Relaxed crystal structures

LiFe(AsO4)(OH) (P-1), relaxed in r2SCAN+U:
{"group": "P-1", "cell": {"a": 5.27, "b": 5.505, "c": 7.42, "alpha": 110.63, "beta": 105.2, "gamma": 98.18}, "sites": [["Li", "2i", 0.0678, 0.4426, 0.8195], ["Fe", "1a", 0, 0, 0], ["Fe", "1h", 0.5, 0.5, 0.5], ["H", "2i", 0.0085, 0.2754, 0.3528], ["As", "2i", 0.4502, 0.1345, 0.7672], ["O", "2i", 0.1242, 0.3151, 0.2781], ["O", "2i", 0.2081, 0.7648, 0.1127], ["O", "2i", 0.3025, 0.1748, 0.9479], ["O", "2i", 0.3383, 0.8163, 0.5891], ["O", "2i", 0.34, 0.349, 0.6678]]}
